Relaxed structures from a DFT study of one Cr atom on free-standing monolayer 1H-WS2 with a vacancy of one W and three of its S neighbours (cut from the upper face)

They can include metastable forms and reference structures, such as a clean host or a free molecule. Learned potentials proposed many of the starting structures, and made any amorphous part.

A slab (CrS51W26), relaxed in r2SCAN+rVV10:
78
Lattice="14.2655 8.2362 0 -14.2655 8.2362 0 0 0 17" pbc="T T F"
S -1.604 4.566 6.91
S 1.614 4.56 6.919
S 9.519 7.342 6.909
S 11.097 10.061 6.899
S -3.146 12.797 6.913
S -1.517 15.53 6.854
S 0.044 1.704 7.005
S -7.956 4.594 7.029
S -4.771 4.565 6.998
S 4.752 4.562 6.973
S 7.918 4.571 6.956
S -9.603 7.31 7.022
S -6.371 7.311 7.003
S -3.184 7.315 6.976
S 0.003 7.327 6.958
S 3.178 7.331 6.977
S 6.342 7.337 6.975
S -11.123 9.995 6.974
S -7.945 10.053 6.981
S -4.763 10.057 6.975
S -1.577 10.078 6.965
S 1.59 10.09 6.983
S 4.75 10.099 7.005
S 7.928 10.085 6.993
S 0.046 12.868 6.967
S 3.129 12.897 7.023
Cr 0.085 16.282 8.282
W -1.548 2.732 8.417
W 11.163 8.208 8.408
W -1.596 13.767 8.445
W 4.732 2.732 8.538
W 1.559 2.753 8.456
W -3.159 5.473 8.532
W 0.003 5.457 8.487
W 3.163 5.483 8.528
W 6.343 5.495 8.526
W -4.764 8.232 8.546
W -1.587 8.237 8.524
W 1.584 8.242 8.532
W 4.759 8.246 8.547
W 7.953 8.239 8.528
W -6.347 10.983 8.532
W -3.164 10.992 8.521
W -0.002 11.008 8.535
W 9.548 10.957 8.541
W -4.723 13.74 8.479
W -9.553 5.514 8.598
W -6.347 5.488 8.572
W -11.19 8.211 8.585
W -7.962 8.239 8.561
W 3.151 11.012 8.563
W 6.343 10.989 8.573
W 1.559 13.824 8.59
S -2.997 1.735 10.019
S -1.539 4.497 10.047
S 9.624 7.326 10.031
S -3.138 12.876 10.048
S 3.069 1.839 10.088
S 1.547 4.53 10.062
S -7.934 4.582 10.142
S -4.727 4.551 10.109
S 4.752 4.573 10.09
S 7.955 4.598 10.069
S -6.353 7.33 10.121
S -3.161 7.309 10.094
S -0.004 7.29 10.069
S 3.163 7.315 10.096
S 6.364 7.321 10.094
S -12.9 7.448 10.075
S -9.578 7.367 10.142
S -7.942 10.078 10.105
S -4.753 10.081 10.093
S -1.586 10.074 10.087
S 1.566 10.075 10.103
S 4.744 10.073 10.121
S 7.963 10.051 10.11
S 3.101 12.847 10.146
S -0.053 12.89 10.077

A slab (CrS51W26, net moment 2 μB), relaxed in r2SCAN+rVV10:
78
Lattice="14.2655 8.2362 0 -14.2655 8.2362 0 0 0 17" pbc="T T F"
Cr 12.783 8.891 6.29
S -3.203 1.861 7.396
S 0.09 1.869 7.435
S -1.611 4.649 7.416
S -4.786 4.574 7.544
S 1.644 4.623 7.451
S 4.765 4.565 7.533
S -3.187 7.332 7.537
S 3.187 7.343 7.544
S 6.33 7.326 7.548
S 9.476 7.31 7.468
S 0.008 7.364 7.51
S -11.084 9.996 7.494
S -7.925 10.052 7.546
S -6.344 12.798 7.54
S -3.145 12.776 7.52
S 0.05 12.831 7.544
S -9.543 7.298 7.557
S -6.353 7.308 7.563
S -4.761 10.053 7.555
S -1.582 10.075 7.557
S 1.593 10.081 7.56
S 4.754 10.084 7.574
S 7.903 10.076 7.557
S 6.312 12.819 7.592
S 3.146 12.854 7.586
S -1.246 15.629 8.066
W -1.531 2.807 8.874
W 1.575 2.8 8.947
W 0.007 5.49 9.016
W 11.077 8.194 8.951
W -9.545 5.511 9.15
W -6.344 5.485 9.133
W -3.162 5.48 9.073
W 3.173 5.495 9.086
W 6.338 5.489 9.1
W -11.103 8.23 9.12
W -7.938 8.23 9.116
W -4.762 8.226 9.12
W -1.587 8.231 9.096
W 1.59 8.238 9.104
W 4.759 8.241 9.125
W 7.932 8.228 9.101
W -9.527 10.968 9.085
W -6.346 10.972 9.112
W -3.182 10.971 9.124
W 0.003 10.984 9.125
W 3.167 10.99 9.133
W 6.339 10.982 9.142
W 9.533 10.964 9.078
W -1.597 13.631 9.09
W -4.736 13.728 9.076
W 1.555 13.729 9.16
S -13.095 7.595 10.023
S -2.95 1.749 10.51
S 3.035 1.859 10.611
S -1.523 4.494 10.563
S 1.534 4.535 10.594
S -0.001 7.282 10.632
S 9.594 7.329 10.615
S -4.719 4.538 10.659
S -7.934 4.582 10.704
S 4.745 4.56 10.655
S 7.938 4.586 10.652
S -6.348 7.317 10.691
S -3.158 7.29 10.661
S 3.164 7.305 10.671
S 6.356 7.315 10.674
S -9.562 7.374 10.696
S -1.585 10.048 10.677
S -7.952 10.071 10.668
S -4.766 10.056 10.685
S 1.579 10.054 10.683
S 4.753 10.066 10.702
S 7.973 10.055 10.67
S -3.19 12.828 10.679
S -0.043 12.844 10.708
S 3.107 12.833 10.71

A slab (CrS51W26), relaxed in r2SCAN+rVV10:
78
Lattice="14.2655 8.2362 0 -14.2655 8.2362 0 0 0 17" pbc="T T F"
S 0.039 1.747 6.864
S -3.167 1.829 6.872
S 1.606 4.548 6.91
S -1.597 4.57 6.886
S 0.004 7.332 6.939
S 9.509 7.333 6.886
S -6.348 12.802 6.939
S -3.136 12.807 6.911
S -1.493 15.565 6.864
S -7.949 4.589 7.019
S -4.768 4.564 6.978
S 4.748 4.559 6.954
S -9.572 7.306 7
S -6.357 7.308 6.991
S -3.178 7.316 6.96
S 3.176 7.324 6.962
S 6.34 7.33 6.96
S -11.131 9.989 6.956
S -7.942 10.052 6.971
S -4.755 10.059 6.962
S -1.575 10.081 6.954
S 1.589 10.088 6.971
S 4.757 10.087 6.99
S 7.929 10.083 6.978
S 0.049 12.881 6.956
S 3.152 12.872 7
Cr -0.246 0.142 8.442
W -1.516 2.707 8.384
W 1.521 2.722 8.444
W 11.163 8.195 8.384
W -1.597 13.794 8.444
W -4.712 2.72 8.52
W 4.727 2.734 8.521
W -3.158 5.466 8.51
W -0.001 5.46 8.465
W 3.162 5.474 8.51
W 6.341 5.488 8.509
W 9.536 5.506 8.465
W -7.949 8.233 8.545
W -4.755 8.234 8.534
W -1.582 8.237 8.51
W 1.584 8.237 8.518
W 4.757 8.237 8.533
W 7.953 8.237 8.509
W -6.342 10.982 8.518
W -3.16 10.997 8.511
W -0.004 11.012 8.521
W 3.161 11.003 8.545
W -9.547 5.512 8.582
W -6.336 5.484 8.561
W -11.13 8.221 8.576
W 6.348 10.981 8.56
W 1.58 13.764 8.576
S -12.951 7.477 9.859
S -2.976 1.718 9.992
S -1.532 4.475 10.016
S 1.531 4.514 10.035
S 9.624 7.325 10.016
S -3.144 12.889 10.036
S 3.066 1.843 10.069
S -4.715 4.544 10.095
S -7.929 4.577 10.128
S 4.748 4.569 10.076
S 7.954 4.595 10.054
S -6.34 7.327 10.108
S -3.152 7.302 10.078
S -0.003 7.286 10.054
S 3.16 7.305 10.081
S 6.365 7.315 10.077
S -9.556 7.365 10.136
S 7.973 10.047 10.095
S -7.941 10.081 10.086
S -4.747 10.083 10.082
S -1.583 10.075 10.076
S 1.565 10.072 10.086
S 4.749 10.063 10.108
S 3.109 12.829 10.136
S -0.063 12.895 10.069

A slab (CrS51W26), relaxed in r2SCAN+rVV10:
78
Lattice="14.2655 8.2362 0 -14.2655 8.2362 0 0 0 17" pbc="T T F"
S -3.243 1.872 6.805
S 0.002 1.758 7.047
S 1.583 4.549 7.039
S -7.997 4.617 7.046
S -4.818 4.613 6.955
S -1.588 4.56 6.96
S -3.195 7.339 7.037
S 6.312 7.333 7.037
S 9.523 7.331 6.96
S -6.392 7.354 7.047
S -11.138 10.021 7.046
S 4.701 10.094 7.047
S 7.861 10.102 6.955
S -3.148 12.827 7.039
S 0.018 12.871 7.046
S -1.52 15.591 7.049
S 4.729 4.58 7.067
S 7.929 4.603 7.066
S -9.622 7.341 7.074
S -0.022 7.303 7.066
S 3.14 7.321 7.068
S -7.952 10.092 7.067
S -4.77 10.092 7.068
S -1.602 10.087 7.067
S 1.549 10.076 7.067
S 3.096 12.898 7.074
W -1.74 2.637 8.439
W -4.764 2.75 8.442
W 11.112 8.424 8.439
W -3.192 5.448 8.54
Cr -14.221 8.212 8.492
W 7.952 8.276 8.54
W 1.56 2.72 8.563
W 4.718 2.748 8.628
W -0.036 5.425 8.596
W -9.576 5.528 8.633
W -6.377 5.503 8.584
W 3.138 5.485 8.632
W 6.33 5.516 8.614
W 9.55 5.554 8.596
W -11.205 8.225 8.649
W -4.783 8.242 8.611
W -1.613 8.232 8.614
W 1.555 8.234 8.629
W -7.978 8.256 8.62
W 4.736 8.257 8.611
W -6.353 11.009 8.629
W -3.181 11.012 8.632
W -0.021 11.012 8.628
W 3.126 11.016 8.62
W 6.312 11.007 8.584
W -1.576 13.761 8.564
W 1.54 13.827 8.649
S -1.444 0.834 10.075
S -1.658 4.39 10.079
S -4.747 4.505 10.082
S -3.197 7.266 10.144
S 6.374 7.371 10.144
S 9.635 7.477 10.079
S 7.99 10.094 10.082
S 3.081 1.826 10.179
S 1.519 4.511 10.163
S -7.952 4.591 10.159
S 4.743 4.589 10.182
S 7.947 4.636 10.166
S -6.373 7.32 10.166
S -0.041 7.272 10.166
S 3.153 7.328 10.184
S -12.875 7.433 10.157
S -9.589 7.367 10.195
S -7.952 10.085 10.184
S -4.771 10.077 10.184
S -1.603 10.07 10.183
S 1.556 10.08 10.185
S 4.739 10.095 10.166
S -3.147 12.901 10.164
S -0.041 12.891 10.179
S 3.09 12.857 10.195

A slab (CrS51W26, net moment 2 μB), relaxed in r2SCAN+rVV10:
78
Lattice="14.2655 8.2362 0 -14.2655 8.2362 0 0 0 17" pbc="T T F"
S -0.001 1.797 6.847
S -12.71 7.338 6.847
S 12.708 7.338 6.847
S -3.165 1.827 6.928
S 3.162 1.826 6.928
S -0.001 12.82 6.928
S -7.908 4.565 7.018
S -4.75 4.562 7.031
S -1.601 4.579 6.953
S 1.599 4.579 6.953
S 4.747 4.562 7.031
S 7.905 4.565 7.018
S -9.501 7.333 6.954
S -6.337 7.319 7.037
S -3.171 7.326 7.037
S -0.001 7.343 7.017
S 3.169 7.326 7.037
S 6.335 7.319 7.037
S 9.499 7.333 6.954
S -7.942 10.068 7.031
S -4.76 10.065 7.037
S -1.577 10.08 7.031
S 1.575 10.08 7.031
S 4.758 10.064 7.037
S 7.94 10.068 7.031
S -3.166 12.798 6.954
S 3.164 12.798 6.954
Cr -0.001 0.001 8.259
W -1.51 2.703 8.434
W 1.508 2.703 8.434
W -11.172 8.192 8.434
W 11.169 8.192 8.434
W -1.587 13.815 8.434
W 1.585 13.815 8.434
W -9.536 5.506 8.529
W -0.001 5.462 8.529
W 9.534 5.506 8.529
W -4.707 2.717 8.575
W 4.705 2.717 8.575
W -6.335 5.482 8.593
W -3.157 5.471 8.577
W 3.155 5.471 8.578
W 6.333 5.482 8.593
W -7.951 8.234 8.578
W -4.756 8.237 8.603
W -1.581 8.246 8.593
W 1.579 8.246 8.593
W 4.754 8.237 8.603
W 7.949 8.234 8.578
W -6.352 10.981 8.593
W -3.161 11.005 8.577
W -0.001 11.039 8.574
W 3.158 11.005 8.577
W 6.349 10.981 8.593
S -2.967 1.713 10.041
S 2.965 1.713 10.041
S -0.001 13.047 10.041
S -4.728 4.545 10.146
S -1.531 4.47 10.074
S 1.529 4.47 10.074
S 4.725 4.545 10.146
S -7.957 4.594 10.131
S 7.955 4.594 10.131
S -9.631 7.327 10.075
S -0.001 7.286 10.131
S 9.629 7.327 10.075
S -7.968 10.058 10.146
S -1.573 10.107 10.145
S 1.571 10.107 10.145
S 7.965 10.058 10.146
S -3.107 12.913 10.075
S 3.105 12.913 10.074
S -6.362 7.318 10.153
S -3.158 7.305 10.153
S 3.155 7.305 10.153
S 6.36 7.318 10.153
S -4.749 10.087 10.153
S 4.746 10.087 10.153
